Relaxed crystal structures

PrCo2Ni3 (Pmma), relaxed in r2SCAN:
{"group": "Pmma", "cell": {"a": 8.619, "b": 3.943, "c": 5.014}, "sites": [["Pr", "2e", 0.25, 0, 0.215], ["Co", "4i", 0.0863, 0, 0.7111], ["Ni", "2b", 0, 0.5, 0], ["Ni", "2d", 0, 0.5, 0.5], ["Ni", "2f", 0.25, 0.5, 0.744]]}

CaNi5 (P6/mmm), relaxed in r2SCAN:
{"group": "P6/mmm", "cell": {"a": 4.878, "c": 3.888}, "sites": [["Ca", "1a", 0, 0, 0], ["Ni", "2c", "1/3", "2/3", 0], ["Ni", "3g", 0.5, 0, 0.5]]}

ThFe2Ni3 (P6/mmm), relaxed in r2SCAN:
{"group": "P6/mmm", "cell": {"a": 5.077, "c": 3.897}, "sites": [["Th", "1a", 0, 0, 0], ["Fe", "2c", "1/3", "2/3", 0], ["Ni", "3g", 0.5, 0, 0.5]]}

LaMn2Ni3 (P6/mmm), relaxed in r2SCAN:
{"group": "P6/mmm", "cell": {"a": 5.265, "c": 3.912}, "sites": [["La", "1a", 0, 0, 0], ["Mn", "2c", "1/3", "2/3", 0], ["Ni", "3g", 0.5, 0, 0.5]]}

CaNi3Pt2 (P6/mmm), relaxed in r2SCAN:
{"group": "P6/mmm", "cell": {"a": 5.071, "c": 4.158}, "sites": [["Ca", "1a", 0, 0, 0], ["Pt", "2c", "1/3", "2/3", 0], ["Ni", "3g", 0.5, 0, 0.5]]}

LaFe2Ni3 (P6/mmm), relaxed in r2SCAN:
{"group": "P6/mmm", "cell": {"a": 5.159, "c": 3.87}, "sites": [["La", "1a", 0, 0, 0], ["Fe", "2c", "1/3", "2/3", 0], ["Ni", "3g", 0.5, 0, 0.5]]}

CaCo2Ni3 (P6/mmm), relaxed in r2SCAN:
{"group": "P6/mmm", "cell": {"a": 5.002, "c": 3.815}, "sites": [["Ca", "1a", 0, 0, 0], ["Co", "2c", "1/3", "2/3", 0], ["Ni", "3g", 0.5, 0, 0.5]]}

YNi5 (P6/mmm), relaxed in r2SCAN:
{"group": "P6/mmm", "cell": {"a": 4.843, "c": 3.913}, "sites": [["Y", "1a", 0, 0, 0], ["Ni", "2c", "1/3", "2/3", 0], ["Ni", "3g", 0.5, 0, 0.5]]}

CaFe2Ni3 (P6/mmm), relaxed in r2SCAN:
{"group": "P6/mmm", "cell": {"a": 5.07, "c": 3.818}, "sites": [["Ca", "1a", 0, 0, 0], ["Fe", "2c", "1/3", "2/3", 0], ["Ni", "3g", 0.5, 0, 0.5]]}

CaMn2Ni3 (P6/mmm), relaxed in r2SCAN:
{"group": "P6/mmm", "cell": {"a": 5.239, "c": 3.827}, "sites": [["Ca", "1a", 0, 0, 0], ["Mn", "2c", "1/3", "2/3", 0], ["Ni", "3g", 0.5, 0, 0.5]]}

SrFe2Ni3 (P6/mmm), relaxed in r2SCAN:
{"group": "P6/mmm", "cell": {"a": 5.217, "c": 3.811}, "sites": [["Sr", "1a", 0, 0, 0], ["Fe", "2c", "1/3", "2/3", 0], ["Ni", "3g", 0.5, 0, 0.5]]}

NaFe2Ni3 (P6/mmm), relaxed in r2SCAN:
{"group": "P6/mmm", "cell": {"a": 4.994, "c": 3.826}, "sites": [["Na", "1a", 0, 0, 0], ["Fe", "2c", "1/3", "2/3", 0], ["Ni", "3g", 0.5, 0, 0.5]]}
